Relaxed structures: amorphous Al41Si35Ba24 oxide

A learned potential made each cell by melting and quenching, and DFT then relaxed it at 0 K.

A cell of the glass, with its volume free (Al16Ba9O61Si14), relaxed in r2SCAN+rVV10:
100
Lattice="11.5131 0 0 0 11.5131 0 0 0 11.5131" pbc="T T T"
O 7.045 8.454 0.257
O 10.159 8.856 0.587
O 3.763 3.176 0.736
Al 9.792 5.238 0.789
O 4.411 8.12 0.823
Al 1.202 5.914 0.984
Ba 2.583 0.715 1.174
Si 6.009 8.314 1.449
O 0.28 1.71 1.489
Si 7.661 3.645 1.541
O 11.048 6.334 1.48
O 1.631 7.618 1.575
Al 11.36 8.101 1.594
Ba 9.638 11.375 1.591
O 7.521 2.082 1.899
O 1.697 4.558 1.915
Si 3.216 3.964 2.039
O 8.992 4.363 2.143
O 4.073 5.367 2.194
O 6.236 6.937 2.264
O 5.297 0.726 2.447
O 6.446 4.374 2.378
Al 3.015 8.368 2.404
O 5.954 9.536 2.443
O 3.27 10.087 2.437
Si 5.512 5.62 2.847
O 11.379 9.234 2.946
Si 6.676 1.328 3.102
Al 4.799 10.665 3.097
O 3.146 2.982 3.299
O 7.744 0.134 3.436
Ba 0.424 2.926 3.621
O 8.839 8.756 3.593
O 3.432 7.681 3.943
Si 10.316 9.165 4.139
O 6.491 2.25 4.413
O 5.458 5.803 4.476
O 9.572 1.843 4.602
O 4.807 11.043 4.798
Al 8.631 0.178 4.941
Ba 7.868 4.461 4.911
Al 7.689 8.686 4.903
O 10.105 10.576 4.962
O 1.686 1.137 5.061
Al 4.696 7.346 5.097
O 5.971 8.543 5.053
O 10.794 8.001 5.194
Ba 4.078 1.962 5.437
O 7.594 10.332 5.671
Al 5.832 10.177 5.853
O 8.32 7.404 5.971
Si 9.841 2.154 6.2
Si 1.111 0.969 6.541
Si 9.831 7.629 6.515
O 9.124 0.721 6.676
O 11.414 2.141 6.665
O 9.29 3.547 6.682
Ba 1.535 7.512 6.672
O 4.236 7.602 6.799
O 0.397 11.088 6.939
Al 10.207 10.834 6.995
O 10.55 6.491 7.312
O 9.903 9.09 7.316
O 5.319 10.225 7.492
O 2.231 1.365 7.656
Al 4.275 8.927 7.976
O 1.902 5.703 8.289
O 2.589 9.317 8.26
Ba 10.997 4.405 8.753
O 7.563 4.309 8.913
O 9.806 11.024 8.871
Al 10.08 9.239 9.123
Al 2.035 1.232 9.406
O 8.203 1.767 9.409
Ba 6.858 6.562 9.421
O 0.238 8.866 9.364
O 3.587 4.15 9.596
Si 1.638 9.632 9.557
Si 2.665 5.463 9.675
O 8.767 8.33 9.685
O 4.884 8.794 9.692
Si 7.357 3.114 9.928
Ba 5.888 11.334 9.916
Si 9.123 0.538 10.016
O 1.472 11.167 9.951
O 1.044 2.443 10.149
O 5.861 2.538 10.142
O 3.592 1.265 10.244
O 3.808 6.61 10.15
Al 4.198 2.883 10.572
Si 3.854 8.103 10.75
O 2.473 8.934 10.821
O 10.242 1.218 10.916
O 1.564 5.626 10.855
O 8.204 11.123 10.942
Al 11.388 2.442 11.448
O 7.719 3.707 11.445
O 10.68 4.042 11.424
Al 8.753 8.062 11.413
O 8.729 6.327 11.495

A cell of the glass, with its volume free (Al16Ba10O62Si14), relaxed in r2SCAN+rVV10:
102
Lattice="11.4016 0 0 0 11.4016 0 0 0 11.4016" pbc="T T T"
Al 6.115 1.763 0.022
O 4.171 8.266 0.019
Ba 8.469 7.69 0.127
O 6.472 9.669 0.154
O 7.277 3.008 0.291
Ba 1.218 9.953 0.284
O 8.788 0.052 0.602
Ba 3.427 4.292 0.62
Ba 9.81 2.752 0.785
O 6.037 5.535 0.792
O 2.478 1.37 1.297
O 0.312 5.195 1.469
O 5.867 1.023 1.579
O 10.426 9.229 1.665
Al 9.515 10.738 1.976
O 10.901 0.387 2.208
Si 6.164 5.66 2.402
Si 2.558 0.646 2.748
O 9.333 7.228 2.731
O 0.642 7.399 2.714
O 2.417 10.46 2.703
Si 10.618 8.184 2.92
O 4.814 4.98 3.015
O 7.583 5.068 2.957
Si 0.754 5.752 2.954
O 6.41 7.197 2.97
Si 5.564 1.166 3.13
O 2.322 5.231 3.108
O 8.458 10.409 3.279
O 3.938 1.131 3.485
Si 11.186 1.186 3.575
O 10.419 2.578 3.558
O 1.417 1.383 3.721
Al 8.008 6.688 3.708
Ba 4.309 8.873 3.913
O 5.98 11.155 3.901
O 6.117 2.35 4.031
Si 3.626 5.196 4.173
O 0.004 5.388 4.322
O 10.66 8.836 4.387
Si 7.459 10.715 4.5
Ba 8.224 3.445 4.847
O 10.803 0.305 4.929
O 3.79 6.61 4.894
O 3.515 3.981 5.234
O 8.399 6.424 5.348
O 7.041 9.366 5.294
O 8.061 0.572 5.358
Al 11.069 10.052 5.521
Ba 0.952 3.357 5.624
Ba 4.579 1.599 6.102
Al 9.506 0.682 6.336
O 1.027 9.514 6.421
Ba 11.158 6.967 6.498
O 10.02 2.371 6.605
O 4.492 8.995 6.832
O 9.882 10.352 6.83
Al 6.306 9.251 6.904
O 6.893 4.807 7.019
Al 7.749 6.421 6.965
O 6.645 7.638 7.45
O 6.372 10.929 7.431
Ba 4.292 6.024 7.478
O 0.914 0.817 7.581
O 1.587 5.511 7.698
O 6.478 2.299 7.769
Al 1.229 10.495 7.853
O 9.112 6.392 8.026
O 8.924 0.781 8.225
O 2.934 10.639 8.203
Al 9.866 2.607 8.341
Si 6.963 3.777 8.28
Si 3.877 9.366 8.286
Al 7.103 0.741 8.379
O 1.721 3.032 8.445
O 10.822 4.317 8.591
Al 9.788 10.508 8.635
O 8.495 3.581 8.799
Si 1.065 4.499 8.816
Si 1.04 1.622 8.992
O 2.992 8.146 8.996
O 0.037 10.168 9.124
O 5.121 9.523 9.333
Al 9.601 5.461 9.394
O 6.101 4.39 9.488
O 10.947 1.927 9.585
O 8.611 9.836 9.709
O 6.796 0.689 10.137
O 1.931 0.958 10.137
O 3.826 5.923 10.107
O 1.279 4.682 10.408
O 10.641 6.561 10.359
Si 3.212 7.329 10.445
O 8.5 5.289 10.777
O 4.513 2.231 10.905
Al 7.698 10.758 10.87
Al 6.949 4.569 11.023
Si 4.972 9.618 10.957
Al 3.318 1.022 11.185
Al 0.565 6.028 11.301
O 1.813 7.281 11.291
O 3.962 10.816 11.315

A cell of the glass, with its volume free (Al16Ba9O59Si13), relaxed in r2SCAN+rVV10:
97
Lattice="11.2067 0 0 0 11.2067 0 0 0 11.2067" pbc="T T T"
Al 5.937 10.621 0.062
O 7.717 10.659 0.182
Al 8.003 1.217 0.277
O 2.966 4.903 0.284
O 4.384 9.814 0.487
Al 4.97 1.986 0.56
O 1.757 10.429 0.777
Al 1.469 4.223 0.938
O 5.517 5.41 1.044
O 0.445 5.506 1.506
O 5.591 0.51 1.566
Al 10.016 4.937 1.59
O 10.401 0.571 1.701
O 8.003 2.069 1.81
O 3.97 7.401 1.837
Ba 9.002 8.689 1.822
O 5.094 3.008 1.999
Al 0.727 11.068 2.074
O 8.885 6.042 2.348
Si 5.005 6.302 2.331
O 2.169 3.336 2.352
O 10.097 3.495 2.541
Al 9.627 1.827 2.667
Al 6.744 2.894 2.697
O 0.406 9.546 2.88
Al 3.823 3.693 3.03
O 6.436 6.863 2.951
O 7.384 10.538 3.005
Si 6.04 0.235 3.123
O 1.805 0.787 3.088
O 4.324 5.287 3.417
Ba 3.019 9.038 3.376
O 7.176 4.338 3.515
Si 7.671 5.896 3.461
Si 1.9 2.266 3.728
O 6.34 1.654 3.876
O 4.954 10.662 4.057
O 9.275 1.127 4.247
O 3.384 2.632 4.351
Al 8.426 10.821 4.416
Al 11.097 9.406 4.522
O 0.679 2.72 4.631
O 9.385 9.366 4.555
Ba 10.668 5.037 4.769
O 8.271 6.349 4.859
O 0.553 7.841 4.999
Al 5.67 10.163 5.586
O 0.61 10.543 5.644
O 5.337 8.446 5.721
O 7.321 10.602 5.707
Ba 6.283 3.344 5.973
O 2.916 7.494 5.974
Si 1.337 7.577 6.38
Ba 10.403 1.828 6.54
O 8.77 4.01 6.608
Si 4.396 7.574 6.718
Ba 8.074 8.022 6.695
O 5.08 6.119 6.932
O 0.703 6.178 6.884
Si 1.265 10.388 7.127
O 2.842 10.726 7.12
O 5.339 10.726 7.213
O 1.06 8.749 7.501
O 0.985 3.678 7.651
O 0.454 0.137 8.145
O 6.716 1.517 8.128
O 4.768 3.45 8.084
Si 1.178 5.18 8.134
O 4.167 8.335 8.137
Si 8.697 4.409 8.169
Al 4.421 5.167 8.254
O 2.732 5.544 8.348
Al 4.037 10.086 8.336
O 7.959 10.268 8.344
Si 6.608 11.116 8.257
O 9.056 5.976 8.51
Ba 2.492 2.039 8.815
O 9.896 3.476 8.851
O 7.278 4.064 8.858
Al 6.106 2.821 9.229
O 0.469 5.81 9.464
O 5.564 10.648 9.513
O 2.856 10.303 9.655
O 4.81 5.876 9.816
Ba 10.051 10.263 9.881
Al 10.042 6.248 9.972
Si 10.22 3.241 10.426
Ba 2.607 7.467 10.482
O 4.85 3.383 10.594
O 6.466 1.714 10.739
O 9.415 1.858 10.692
O 9.915 7.795 10.712
O 0.573 3.186 10.93
O 9.608 4.694 11.056
Si 4.542 4.908 11.066
O 3.535 1.124 11.205
Si 3.131 10.742 11.193

A cell of the glass, with its volume free (Al16Ba9O61Si14), relaxed in r2SCAN+rVV10:
100
Lattice="11.3842 0 0 0 11.3842 0 0 0 11.3842" pbc="T T T"
Ba 5.662 2.227 0.048
O 2.735 4.754 0.11
Si 3.778 10.458 0.113
Si 8.562 5.869 0.235
Si 2.746 6.399 0.318
O 4.965 11.312 0.735
O 3.018 9.381 1.036
O 9.931 5.707 1.096
O 7.263 6.355 1.075
Ba 7.21 9.324 1.051
O 9.106 2.441 1.514
O 9.621 9.041 1.706
Ba 0.78 2.77 1.904
O 3.003 6.664 1.909
O 6.914 3.823 2.048
Al 3.532 8.303 2.264
O 5.228 8.209 2.53
Si 7.908 2.642 2.58
Al 7.154 5.516 2.657
Si 10.145 5.992 2.691
O 7.094 1.234 2.837
O 0.375 9.896 2.849
O 11.156 7.231 2.896
Si 10.565 8.786 2.965
O 2.371 0.596 3.273
O 8.679 6.138 3.317
O 10.728 4.603 3.354
O 2.857 9.026 3.748
O 4.822 1.921 3.833
Al 1.739 10.42 3.756
O 5.339 10.759 3.816
O 2.53 3.139 3.874
O 7.431 9.102 3.862
Si 6.017 0.798 4.02
O 8.463 3.158 3.993
Al 5.699 9.062 3.952
Si 3.213 1.714 4.127
Ba 3.812 5.459 4.181
O 6.348 5.569 4.183
Si 9.875 3.74 4.533
O 9.963 8.829 4.487
O 10.859 2.579 4.922
Si 8.437 8.744 5.07
O 4.912 8.415 5.391
O 6.658 0.903 5.523
Al 2.986 8.807 5.518
O 1.607 10.341 5.547
Al 7.508 5.713 5.556
O 3.223 1.254 5.72
O 9.275 4.819 5.651
O 7.965 7.398 5.799
O 2.358 7.257 5.884
O 8.472 9.971 6.159
O 2.995 4.797 6.521
Ba 1.212 2.904 6.631
O 0.445 5.612 6.666
Al 7.395 11.215 6.71
Al 2.654 11.281 6.686
O 6.652 4.935 6.856
Si 2.015 6.036 6.92
O 3.575 9.831 6.921
Ba 5.187 2.987 7.045
Al 5.12 8.974 7.039
Al 10.202 5.128 7.14
Ba 10.776 10.283 7.529
O 6.134 10.291 7.599
O 8.281 0.638 7.956
O 9.196 6.31 7.986
O 1.975 0.666 8.101
O 10.499 3.7 8.09
O 4.89 7.842 8.289
O 2.199 6.519 8.45
O 4.662 0.855 9.075
Ba 6.322 5.922 9.11
O 1.702 3.895 9.157
O 10.836 8.181 9.159
Si 9.901 6.861 9.303
Al 5.634 10.796 9.26
O 2.01 8.837 9.431
O 4.475 4.064 9.47
Al 11.383 4.064 9.542
Al 1.071 7.317 9.532
Al 3.642 8.196 9.483
Si 8.468 0.408 9.572
Al 2.94 0.956 9.566
O 11.11 5.829 9.693
O 9.875 11.067 9.848
Si 3.007 3.859 10.119
O 7.164 10.899 10.096
O 4.559 9.672 10.183
O 8.23 1.828 10.329
O 8.762 7.047 10.474
O 2.982 2.332 10.693
O 3.937 7.002 10.768
O 2.515 11.241 10.843
O 10.909 3.152 10.94
O 8.309 4.47 10.853
Al 9.205 2.966 11.202
O 1.333 7.046 11.276
Ba 0.333 9.796 11.383

A cell of the glass, with its volume free (Al16Ba10O60Si13), relaxed in r2SCAN+rVV10:
99
Lattice="11.3345 0 0 0 11.3345 0 0 0 11.3345" pbc="T T T"
O 6.358 0.13 0.043
O 10.56 9.59 0.011
O 3.576 0.855 0.066
O 1.994 5.637 0.172
Si 10.193 11.199 0.15
Si 9.875 8.145 0.342
Ba 1.701 2.711 0.404
O 6.569 3.839 0.359
O 10.991 4.483 0.418
Si 4.755 8.803 0.384
O 6.226 8.205 0.541
O 11.212 7.216 0.629
O 3.499 7.776 0.632
O 0.141 0.564 0.825
Al 7.565 1.369 0.924
O 8.873 0.048 1.076
O 4.433 5.376 1.14
Si 3.064 6.309 1.16
Ba 1.798 9.983 1.189
Al 4.812 0.462 1.287
O 4.505 9.995 1.426
O 8.432 5.401 1.647
O 8.957 8.297 1.649
Al 7.425 3.986 1.873
O 8.416 2.56 2.089
O 6.185 1.173 2.187
O 2.476 6.37 2.641
Al 8.476 6.848 2.556
Ba 7.027 9.916 2.61
O 3.597 0.737 2.791
O 1.219 2.994 2.876
Al 4.823 5.049 2.923
O 6.338 4.324 3.184
Ba 10.408 4.398 3.451
O 7.164 7.476 3.476
O 0.096 9.115 3.488
Ba 10.102 0.761 3.556
O 3.663 3.971 3.629
O 4.831 6.663 3.697
O 9.789 6.823 3.678
O 2.682 8.879 3.733
Al 3.172 7.227 4.022
Si 2.194 3.421 4.072
O 1.405 11.182 4.075
Si 2.89 0.6 4.213
Al 9.926 8.484 4.186
O 8.898 9.887 4.262
Si 1.368 9.549 4.354
Ba 5.747 2.272 4.624
Si 6.064 7.363 4.641
O 2.563 2.04 4.939
O 5.491 8.873 4.946
O 1.389 4.459 5.036
O 3.585 11.074 5.375
O 9.811 2.814 5.456
O 3.021 6.714 5.631
O 10.159 8.157 5.928
O 6.456 6.609 5.965
O 1.189 9.276 5.957
Al 4.797 10.037 6.084
Al 2.011 5.489 6.299
O 6.061 11.163 6.443
O 9.847 0.462 6.565
Si 9.142 1.946 6.625
O 7.519 1.974 6.575
Si 0.18 8.212 6.721
Ba 8.247 9.739 6.896
O 0.843 6.701 7.046
Ba 0.982 0.578 7.381
O 5.039 2.587 7.402
O 2.868 4.6 7.491
O 4.174 9.18 7.516
Al 6.148 1.208 7.581
Ba 4.84 6.399 7.811
O 9.435 2.38 8.281
O 0.07 8.694 8.26
Al 3.751 3.34 8.353
O 7.58 0.487 8.763
Al 0.993 7.265 8.792
O 5.121 0.357 8.921
Si 3.402 9.255 8.928
O 2.68 2.037 8.964
O 2.582 7.865 9.149
O 2.541 10.613 9.177
Si 8.827 1.34 9.406
O 7.034 9.186 9.375
Al 3.572 0.702 9.661
O 4.397 4.266 9.719
O 0.202 6.037 9.679
Al 6.397 10.783 9.771
O 10.018 0.324 9.899
O 6.399 6.201 10.092
O 4.506 9.305 10.177
Ba 8.8 4.655 10.271
Al 7.159 7.778 10.413
O 8.914 7.484 10.548
O 8.305 2.106 10.705
Al 5.459 4.888 10.909
Si 0.374 5.808 11.271

A cell of the glass, with its volume free (Al16Ba9O61Si14), relaxed in r2SCAN+rVV10:
100
Lattice="11.2793 0 0 0 11.2793 0 0 0 11.2793" pbc="T T T"
Al 10.483 7.39 0.127
O 2.47 4.792 0.186
Al 7.583 5.618 0.215
O 9.356 6.044 0.154
Si 3.045 11.032 0.317
O 6.296 2.415 0.429
O 6.843 7.392 0.525
Si 5.747 0.867 0.586
O 4.109 1.03 0.557
O 8.545 3.903 0.625
Si 2.042 6.278 0.769
O 9.772 8.841 0.767
O 8.589 1.199 1.025
O 0.446 6.56 1.054
Si 7.76 2.604 1.183
Al 9.917 4.842 1.468
O 6.611 5.304 1.755
O 2.726 10.487 1.819
O 6.17 0.27 2.047
Si 6.348 6.89 1.986
O 0.05 4.057 2.086
Ba 3.437 3.191 2.187
O 2.553 6.031 2.347
O 4.778 7.286 2.335
Si 9.807 9.469 2.272
O 11.067 10.44 2.357
O 1.366 1.54 2.62
O 8.435 10.221 2.648
Al 7.903 0.642 2.706
O 7.467 2.523 2.768
Al 1.329 11.088 2.761
O 9.286 5.607 2.912
Al 0.375 2.811 3.243
Si 3.827 6.349 3.332
O 7.106 7.543 3.254
O 9.93 8.254 3.412
Ba 4.929 9.755 3.459
Al 8.696 7.008 3.71
O 4.531 5.01 3.787
Ba 0.459 6.168 3.952
O 10.21 2.626 4.155
O 1.562 3.546 4.406
O 1.631 10.493 4.376
O 8.351 0.773 4.459
O 3.17 7.265 4.505
Ba 6.933 4.256 4.571
O 3.835 0.352 5.202
Si 9.45 1.707 5.2
O 8.645 6.648 5.405
Ba 9.125 9.781 5.574
Si 2.496 10.804 5.674
O 10.424 0.648 5.983
Si 1.763 3.59 6.019
O 6.133 10.495 5.958
O 6.152 2.157 6.112
Al 3.569 7.803 6.125
O 5.269 8.02 6.094
Al 5.182 0.74 6.239
O 1.563 5.226 6.277
O 8.805 2.609 6.409
O 2.924 9.393 6.366
O 3.165 3.067 6.586
O 1.763 0.273 6.905
O 0.543 2.895 6.857
Si 6.071 9.16 6.908
Al 7.977 6.777 7.004
Al 0.31 1.171 7.149
O 7.497 8.463 7.208
Al 7.414 2.026 7.331
O 6.85 5.482 7.373
O 0.501 7.302 7.38
Si 1.66 6.167 7.604
O 3.067 6.963 7.593
O 10.194 9.321 7.936
O 4.66 1.019 8.012
Al 3.871 2.666 8.138
O 9.341 6.66 8.131
O 7.388 0.486 8.18
Si 10.486 7.8 8.317
O 5.447 9.626 8.342
O 7.442 3.235 8.61
O 4.909 3.99 8.61
Ba 9.957 4.064 8.64
Si 6.432 4.516 8.649
O 11.217 0.933 8.842
O 1.347 5.28 8.891
Ba 1.817 9.587 8.887
Al 5.84 11.264 8.915
O 2.559 2.606 9.363
O 11.059 7.799 9.832
Al 1.077 1.657 9.962
O 6.741 5.374 9.991
Al 1.78 4.081 10.059
Ba 4.883 7.645 10.094
Ba 9.115 10.863 10.116
O 0.333 3.169 10.435
O 3.713 10.02 10.567
O 6.264 11.272 10.609
O 1.673 0.343 10.918
O 2.683 7.415 11.171
